Relaxed surfaces of MoSe2WS2 (P-6m2)

Miller indices refer to the conventional cell with roughly a = 3.2 Å, c = 13.0 Å. A slab's termination, or an adsorbate's site, needn't be the most stable one. Unless it was free, the lattice is the bulk crystal's, which may come from another functional.

A (0001) slab (1 Mo, 2 S, 2 Se and 1 W atoms), relaxed in r2SCAN+rVV10 with the first 2 atoms held:
6
Lattice="3.2356 0 0 -1.6178 2.8021 0 0 0 24.4364" pbc="T T F"
S 1.618 0.934 10.451
Se 0 1.868 13.704
S 1.618 0.934 7.37
W 0 0 8.911
Mo 0 0 15.385
Se 0 1.868 17.066

A (11-28) slab (20 Mo, 40 S, 40 Se and 20 W atoms), relaxed in r2SCAN+rVV10 with the first 36 atoms held:
120
Lattice="11.2083 0 0 0 18.3083 0 0 0 26.2708" pbc="T T F"
S 0.934 2.239 11.936
S 6.538 2.239 11.936
Se 4.67 6.827 11.947
Se 10.274 6.827 11.947
W 0 0.005 11.991
W 5.604 0.005 11.991
Mo 0 9.159 11.991
Mo 5.604 9.159 11.991
Se 4.67 11.492 12.035
Se 10.274 11.492 12.035
S 0.934 16.08 12.046
S 6.538 16.08 12.046
S 3.736 1.095 13.08
S 9.34 1.095 13.08
Se 1.868 5.683 13.091
Se 7.472 5.683 13.091
Mo 2.802 8.016 13.135
Mo 8.406 8.016 13.135
W 2.802 17.17 13.135
W 8.406 17.17 13.135
Se 1.868 10.348 13.179
Se 7.472 10.348 13.179
S 3.736 14.937 13.191
S 9.34 14.937 13.191
Se 4.67 4.54 14.236
Se 10.274 4.54 14.236
S 0.934 18.26 14.224
S 6.538 18.26 14.224
Mo 0 6.872 14.28
Mo 5.604 6.872 14.28
Se 4.67 9.205 14.324
Se 10.274 9.205 14.324
S 0.934 13.793 14.335
S 6.538 13.793 14.335
W 0 16.026 14.28
W 5.604 16.026 14.28
S 9.05 4.37 6.686
Se 2.117 14.667 6.861
Se 7.681 14.337 7.228
S 3.561 4.752 7.329
Se 10.28 11.548 7.254
S 0.883 2.174 7.425
S 6.614 2.211 7.53
Se 4.669 12.325 7.451
Mo 0.24 13.605 7.771
W 10.96 4.133 7.877
Se 1.866 10.385 8.392
Se 7.462 10.447 8.408
S 3.728 1.244 8.583
W 2.553 3.392 8.612
Mo 8.448 12.739 8.599
Mo 2.349 12.759 8.587
S 9.314 1.041 8.662
W 8.463 3.26 8.682
Se 4.649 13.901 9.17
Se 4.691 9.246 9.618
Se 10.265 9.163 9.647
W 11.203 2.142 9.744
W 5.664 2.229 9.687
S 6.731 4.437 9.667
Mo 11.201 11.493 9.728
Mo 5.658 11.56 9.725
S 0.868 4.587 9.826
S 0.963 18.262 9.778
S 6.519 18.302 9.778
Se 10.293 13.968 9.855
S 3.758 3.39 10.72
Se 1.893 8.034 10.773
Se 7.484 8.024 10.777
Mo 2.796 10.398 10.802
Mo 8.404 10.381 10.814
W 2.786 1.128 10.852
W 8.385 1.082 10.888
S 9.39 3.286 10.874
Se 1.839 12.782 10.95
Se 7.472 12.79 10.897
S 3.736 17.213 10.903
S 9.342 17.181 10.918
Se 1.839 3.25 15.321
Se 7.472 3.241 15.374
S 9.39 12.746 15.397
W 2.786 14.903 15.418
W 8.385 14.949 15.383
S 3.736 17.126 15.368
S 9.342 17.159 15.353
Mo 2.796 5.634 15.468
Mo 8.404 5.65 15.457
Se 1.893 7.997 15.497
Se 7.484 8.007 15.493
S 3.758 12.641 15.55
Se 10.293 2.063 16.416
S 0.868 11.444 16.445
Mo 5.658 4.472 16.545
Mo 11.201 4.539 16.542
W 11.203 13.889 16.527
S 6.519 16.038 16.492
S 0.963 16.078 16.493
Se 10.265 6.868 16.624
S 6.731 11.594 16.604
W 5.664 13.803 16.584
Se 4.691 6.785 16.653
Se 4.649 2.13 17.1
W 8.463 12.772 17.589
S 9.314 14.991 17.608
Mo 2.349 3.272 17.684
Mo 8.448 3.292 17.672
W 2.553 12.639 17.658
S 3.728 14.787 17.688
Se 1.866 5.647 17.879
Se 7.462 5.584 17.863
W 10.96 11.899 18.394
Mo 0.24 2.427 18.5
S 6.614 13.82 18.74
Se 4.669 3.706 18.82
S 0.883 13.857 18.846
S 3.561 11.279 18.941
Se 7.681 1.694 19.043
Se 10.28 4.484 19.017
Se 2.117 1.365 19.41
S 9.05 11.661 19.585

A (10-14) slab (12 Mo, 24 S, 24 Se and 12 W atoms), relaxed in r2SCAN+rVV10 with the first 26 atoms held:
72
Lattice="6.4711 0 0 0 17.1265 0 0 0 27.5337" pbc="T T F"
Se 0 9.743 11.607
Se 3.236 9.743 11.607
Se 1.618 14.119 11.689
Se 4.853 14.119 11.689
W 1.618 3.062 12.001
W 4.853 3.062 12.001
Mo 1.618 11.625 12.001
Mo 4.853 11.625 12.001
S 0 4.838 12.303
S 3.236 4.838 12.303
S 1.618 0.674 12.405
S 4.853 0.674 12.405
Se 1.618 7.909 13.726
Se 4.853 7.909 13.726
Se 0 12.285 13.808
Se 3.236 12.285 13.808
W 0 1.228 14.12
W 3.236 1.228 14.12
Mo 0 9.791 14.12
Mo 3.236 9.791 14.12
S 1.618 3.004 14.422
S 4.853 3.004 14.422
S 0 15.967 14.524
S 3.236 15.967 14.524
Se 1.618 10.451 15.926
Se 4.853 10.451 15.926
Se 1.618 17.008 6.175
S 0 8.092 7.264
S 3.235 8.092 7.264
Se 0.008 13.579 7.271
Se 3.228 13.579 7.271
Mo 1.618 15.42 7.791
Mo 4.853 15.357 7.854
W 1.618 6.609 8.036
W 4.853 6.61 8.037
S 1.618 4.292 8.157
S 4.853 4.293 8.158
Se 1.618 11.642 9.468
Se 4.853 11.652 9.461
Se 0.005 16.099 9.569
Se 3.231 16.099 9.569
W 0 4.847 9.909
W 3.235 4.847 9.909
Mo 0.014 13.537 9.85
Mo 3.221 13.537 9.85
S 0 2.479 10.294
S 3.235 2.479 10.294
S 1.618 6.68 10.29
S 4.853 6.68 10.29
Se 3.238 6.015 15.887
Se 6.468 6.015 15.887
Mo 1.618 7.939 16.246
W 1.618 16.597 16.19
W 4.853 16.571 16.2
Mo 4.853 7.911 16.272
S 3.251 1.221 16.522
S 6.455 1.221 16.522
S 1.618 14.123 16.511
S 4.853 14.155 16.682
Se 1.618 4.172 18.024
Se 3.242 8.522 18.11
Se 6.464 8.522 18.11
W 0.153 14.818 18.228
W 3.083 14.818 18.228
Mo 0 6.041 18.366
Mo 3.235 6.041 18.366
S 4.853 16.451 18.66
S 1.618 16.63 18.681
Se 4.853 4.766 19.633
S 0.024 13.403 19.795
S 3.212 13.403 19.795
Se 1.618 6.622 20.174

A (10-14) slab (12 Mo, 24 S, 24 Se and 12 W atoms), relaxed in r2SCAN+rVV10 with the first 26 atoms held:
72
Lattice="6.4711 0 0 0 17.1265 0 0 0 27.5337" pbc="T T F"
Se 0 9.743 11.607
Se 3.236 9.743 11.607
Se 1.618 14.119 11.689
Se 4.853 14.119 11.689
W 1.618 3.062 12.001
W 4.853 3.062 12.001
Mo 1.618 11.625 12.001
Mo 4.853 11.625 12.001
S 0 4.838 12.303
S 3.236 4.838 12.303
S 1.618 0.674 12.405
S 4.853 0.674 12.405
Se 1.618 7.909 13.726
Se 4.853 7.909 13.726
Se 0 12.285 13.808
Se 3.236 12.285 13.808
W 0 1.228 14.12
W 3.236 1.228 14.12
Mo 0 9.791 14.12
Mo 3.236 9.791 14.12
S 1.618 3.004 14.422
S 4.853 3.004 14.422
S 0 15.967 14.524
S 3.236 15.967 14.524
Se 1.618 10.451 15.926
Se 4.853 10.451 15.926
Se 1.618 17.006 6.168
S 0 8.112 7.288
S 3.236 8.112 7.288
Se 0.009 13.577 7.272
Se 3.226 13.577 7.272
Mo 1.618 15.422 7.788
Mo 4.853 15.354 7.855
W 1.618 6.619 8.039
W 4.853 6.619 8.04
S 1.618 4.3 8.157
S 4.853 4.3 8.158
Se 1.618 11.64 9.468
Se 4.853 11.652 9.461
Se 0.005 16.097 9.567
Se 3.23 16.097 9.567
W 0 4.85 9.91
W 3.235 4.85 9.91
Mo 0.015 13.537 9.851
Mo 3.22 13.537 9.851
S 0 2.481 10.293
S 3.235 2.481 10.293
S 1.618 6.682 10.294
S 4.853 6.681 10.294
Se 3.237 6.014 15.884
Se 6.47 6.014 15.884
Mo 1.618 7.941 16.246
W 1.618 16.595 16.193
W 4.853 16.572 16.2
Mo 4.853 7.91 16.273
S 3.25 1.221 16.523
S 6.457 1.221 16.523
S 1.618 14.125 16.521
S 4.853 14.155 16.679
Se 1.618 4.168 18.022
Se 3.24 8.52 18.111
Se 6.466 8.52 18.111
W 0.142 14.819 18.23
W 3.093 14.819 18.23
Mo 3.243 6.037 18.358
Mo 6.463 6.037 18.358
S 4.853 16.457 18.662
S 1.618 16.623 18.681
Se 4.853 4.705 19.577
S 0.029 13.401 19.798
S 3.207 13.401 19.798
Se 1.618 6.58 20.169

A (10-12) slab (10 Mo, 20 S, 20 Se and 10 W atoms), relaxed in r2SCAN+rVV10 with the first 20 atoms held:
60
Lattice="6.4711 0 0 0 14.1102 0 0 0 27.5979" pbc="T T F"
Se 0 8.858 11.6
Se 3.236 8.858 11.6
S 0 1.561 12.513
S 3.236 1.561 12.513
Se 0 11.943 12.936
Se 3.236 11.943 12.936
S 0 4.388 13.737
S 3.236 4.388 13.737
W 1.618 2.604 13.982
W 4.853 2.604 13.982
Mo 0 9.659 13.982
Mo 3.236 9.659 13.982
Se 1.618 7.745 14.172
Se 4.853 7.745 14.172
S 1.618 0.448 15.085
S 4.853 0.448 15.085
Se 1.618 10.83 15.507
Se 4.853 10.83 15.507
S 1.618 3.275 16.309
S 4.853 3.275 16.309
Se 4.853 12.823 6.952
Se 1.616 12.679 7.12
S 0.004 3.732 7.537
S 3.239 5.528 7.574
Mo 3.423 11.96 8.746
Mo 6.278 11.955 8.745
S 0.004 6.571 8.765
Se 1.618 10.12 8.922
W 1.544 4.799 8.965
W 4.934 4.803 8.965
Se 4.847 9.942 8.954
S 1.626 2.648 9.974
S 4.848 2.65 9.971
Se 1.615 13.051 10.221
Se 4.853 13.151 10.378
S 1.623 5.498 11.227
S 4.851 5.498 11.227
W 3.236 3.71 11.43
Mo 1.617 10.778 11.4
Mo 4.854 10.784 11.389
W 0.001 3.692 11.461
W 0 1.496 16.546
W 3.236 1.508 16.521
Mo 1.618 8.51 16.601
Mo 4.852 8.538 16.585
Se 3.265 6.533 16.773
Se 6.441 6.531 16.77
S 3.235 13.418 17.475
S 0 13.468 17.77
Se 0.006 9.694 18.207
Se 3.229 9.7 18.206
S 3.237 2.355 18.771
S 6.47 2.106 18.938
W 1.829 0.472 18.964
W 4.642 0.471 18.963
Mo 3.459 7.44 18.989
Mo 6.245 7.435 18.987
Se 1.617 6.063 19.876
S 3.235 13.813 20.686
Se 4.852 6.989 20.926
